Relaxed surfaces of Zn2GeSiAs4 (I-4)

Miller indices refer to the conventional cell with roughly a = 5.7 Å, c = 11.2 Å. A slab's termination, or an adsorbate's site, needn't be the most stable one. Unless it was free, the lattice is the bulk crystal's, which may come from another functional.

A (110) slab (12 As, 3 Ge, 3 Si and 6 Zn atoms), relaxed in r2SCAN+rVV10 with the first 8 atoms held:
24
Lattice="6.7933 0 0 -2.1457 6.4455 0 0 0 23.9248" pbc="T T F"
As 0.024 2.435 10.943
Zn 0 0 10.992
Ge 2.324 3.223 10.992
As 2.344 5.654 11.041
Si 3.397 0 12.979
As 3.435 2.361 12.976
Zn -1.073 3.223 12.979
As -0.977 5.664 12.982
As 2.229 5.773 6.627
As -0.148 2.486 6.96
Zn 2.038 3.525 7.449
Ge 6.384 0.126 7.465
Zn 1.372 6.424 8.895
As 3.504 2.432 9.019
Si -1.066 3.238 8.989
As -0.97 5.605 8.981
As 2.355 5.639 14.897
Ge -0.01 0.03 14.975
As 0.082 2.466 15.039
Zn 2.454 3.194 15.091
Zn 3.1 0.286 16.532
Si 5.307 3.376 16.488
As -1.213 5.639 17.059
As 3.384 2.552 17.33

A (100) slab (16 As, 4 Ge, 4 Si and 8 Zn atoms), relaxed in r2SCAN+rVV10:
32
Lattice="5.619 0 0 0 11.0204 0 0 0 25.1123" pbc="T T F"
As 1.113 8.885 6.89
As 4.858 7.162 7.008
Ge 0.462 5.394 8.389
Si 2.884 8.101 8.378
Zn 0.355 10.521 8.493
Zn 2.205 3.577 8.705
As 1.297 1.457 9.659
As 4.325 4.239 9.709
As 4.076 9.684 9.681
As 1.586 6.89 9.92
Ge 2.752 0.086 11.126
Si 5.52 2.763 11.106
Zn 0.013 8.329 11.077
Zn 2.929 5.478 11.282
As 4.162 1.463 12.502
As 1.354 4.098 12.518
As 4.267 6.973 12.611
As 1.456 9.608 12.594
Zn 5.499 10.988 13.83
Zn 2.796 2.819 14.036
Ge 0.058 5.597 13.987
Si 2.908 8.273 14.006
As 1.223 1.38 15.192
As 4.353 4.173 15.432
As 4.103 9.749 15.403
As 1.513 6.968 15.453
Zn 0.604 9.087 16.408
Zn 2.455 5.01 16.619
Si 5.544 2.591 16.735
Ge 2.348 10.904 16.723
As 3.571 1.652 18.105
As 1.696 3.375 18.222

A (102) slab (24 As, 6 Ge, 6 Si and 12 Zn atoms), relaxed in r2SCAN+rVV10 with the first 16 atoms held:
48
Lattice="5.619 0 0 0 15.7398 0 0 0 23.8634" pbc="T T F"
Zn 2.809 1.852 10.947
As 1.438 3.865 10.941
Si 2.809 5.787 10.947
Ge 2.809 9.722 10.947
Zn 2.809 13.657 10.947
As 1.368 15.629 10.904
As 1.441 7.712 10.95
As 1.372 11.683 10.992
Zn 0 3.781 12.914
As 4.178 5.753 12.871
Zn 0 7.716 12.914
As 4.247 9.729 12.908
Si 0 11.651 12.914
As 4.251 13.576 12.917
Ge 0 15.586 12.914
As 4.181 1.807 12.959
As 1.111 3.905 6.732
As 1.249 7.956 6.686
As 1.391 11.699 6.788
As 1.207 15.617 6.942
Zn 2.409 1.996 7.415
Zn 2.336 5.871 7.399
Si 2.389 9.711 7.484
Ge 2.484 13.685 7.55
Ge 0.065 3.866 8.884
Zn 0.08 7.742 8.896
As 4.203 9.727 8.944
Zn 0.035 11.685 8.924
As 4.254 1.874 8.973
As 4.186 5.815 9.002
As 4.327 13.718 9.021
Si 0 15.713 8.971
As 1.386 11.666 14.828
As 1.437 3.664 14.888
Ge 2.803 5.649 14.89
As 1.456 7.691 14.888
Zn 2.828 9.702 14.92
As 1.448 15.599 14.909
Si 2.876 1.769 14.975
Zn 2.911 13.633 14.986
Si 5.275 7.671 16.289
Zn 5.218 3.642 16.444
Ge 5.19 11.647 16.409
Zn 5.158 15.519 16.446
As 4.108 5.797 16.963
As 3.881 1.74 17.054
As 4.176 9.558 17.062
As 4.04 13.48 17.22

A (121) slab (20 As, 5 Ge, 5 Si and 10 Zn atoms), relaxed in r2SCAN+rVV10 with the first 14 atoms held:
40
Lattice="6.7933 0 0 0.1782 10.4529 0 0 0 25.8772" pbc="T T F"
Zn 3.397 0.755 10.945
As 4.627 5.205 11.211
Zn 2.324 4.491 11.557
As 3.479 8.949 11.87
Si 1.251 8.227 12.17
As 2.3 2.257 12.528
Ge 6.793 1.51 12.782
As 1.213 6.044 13.07
Zn 5.72 5.246 13.395
As 6.951 9.696 13.661
Zn 4.648 8.982 14.007
As 5.625 2.988 14.32
Si 3.397 2.265 14.62
As 4.624 6.748 14.978
As 5.377 0.771 7.098
Ge 2.191 2.925 7.514
As 4.752 3.178 7.54
As 3.788 7.611 8.024
Si 3.839 9.992 8.02
As 2.05 0.858 8.89
Zn 1.626 6.764 8.884
Zn 6.597 0.05 9.137
As 1.245 4.424 9.357
Si 5.765 3.741 9.663
As 6.92 8.268 10.085
Ge 4.641 7.443 10.31
As 5.653 1.634 10.706
Ge 2.335 5.993 15.182
As 3.316 0.096 15.59
Zn 1.115 9.872 15.895
As 2.16 3.7 16.064
Zn 6.581 2.986 16.591
As 1.058 7.483 16.633
Si 5.694 6.611 17.13
Ge 5.128 10.279 17.347
Zn 3.934 4.061 17.537
As 0.154 0.872 17.776
Zn 2.778 7.756 18.158
As 5.969 4.657 18.384
As 4.976 8.27 18.726

A (121) slab (20 As, 5 Ge, 5 Si and 10 Zn atoms), relaxed in r2SCAN+rVV10 with the first 14 atoms held:
40
Lattice="6.7933 0 0 0.1782 10.4529 0 0 0 25.8313" pbc="T T F"
Zn 4.648 8.982 10.899
As 5.625 2.988 11.212
Si 3.397 2.265 11.511
As 4.624 6.748 11.87
Ge 2.324 6.001 12.124
As 3.358 0.082 12.411
Zn 1.251 9.737 12.736
As 2.303 3.734 13.003
Zn 6.793 3.02 13.349
As 1.155 7.479 13.662
Si 5.72 6.756 13.961
As 6.77 0.787 14.32
Ge 4.469 0.04 14.574
As 5.682 4.574 14.861
As 6.716 8.79 7.108
As 6.014 0.797 7.32
As 4.877 5.137 7.768
Ge 4.804 7.458 7.837
Zn 3.806 0.779 8.26
Zn 2.768 4.712 8.795
As 3.301 8.99 8.786
Si 1.108 8.279 9.148
As 2.324 2.329 9.373
Ge 6.777 1.416 9.607
As 1.13 6.044 9.934
Zn 5.604 5.226 10.203
As 6.931 9.72 10.679
Zn 3.403 3.841 15.174
As 4.579 8.221 15.452
Zn 2.194 7.618 15.94
As 3.164 1.528 15.989
Si 0.967 0.7 16.498
As 2.32 5.263 16.769
Ge 6.775 4.615 17.074
Zn 6.116 8.045 17.371
Zn 4.876 1.741 17.554
As 1.395 9.173 17.68
As 0.25 2.352 18.106
As 5.607 6.028 18.694
Si 3.265 6.192 18.711

A (110) slab (20 As, 5 Ge, 5 Si and 10 Zn atoms), relaxed in r2SCAN+rVV10 with the first 16 atoms held:
40
Lattice="6.7933 0 0 -2.1457 6.4455 0 0 0 31.8712" pbc="T T F"
Si 3.397 0 12.979
As 3.435 2.361 12.976
Zn -1.073 3.223 12.979
As -0.977 5.664 12.982
As 2.348 5.658 14.916
Ge 0 0 14.966
As 0.021 2.431 15.015
Zn 2.324 3.223 14.966
As -1.035 5.584 16.949
Zn 3.397 0 16.952
As 3.492 2.441 16.955
Si -1.073 3.223 16.952
Zn 0 0 18.939
As 0.024 2.435 18.89
Ge 2.324 3.223 18.939
As 2.344 5.654 18.988
As 2.217 5.775 6.62
As -0.166 2.495 6.956
Ge 6.368 0.134 7.462
Zn 2.02 3.532 7.455
Zn 1.351 6.429 8.882
As 3.482 2.434 9.023
Si 5.706 3.243 8.983
As -0.989 5.612 8.985
As -0.003 2.452 10.941
Zn -0.003 0.019 11.001
Ge 2.307 3.209 11.007
As 2.335 5.647 11.02
As 3.427 2.354 20.949
Zn -1.076 3.244 20.916
As -1.004 5.683 20.935
Si 1.236 6.433 20.909
As 2.334 5.64 22.84
Ge 6.762 0.036 22.933
As 0.064 2.473 22.984
Zn 2.435 3.199 23.054
Si 5.292 3.386 24.442
Zn 3.085 0.291 24.476
As -1.23 5.649 25.016
As 3.374 2.553 25.285
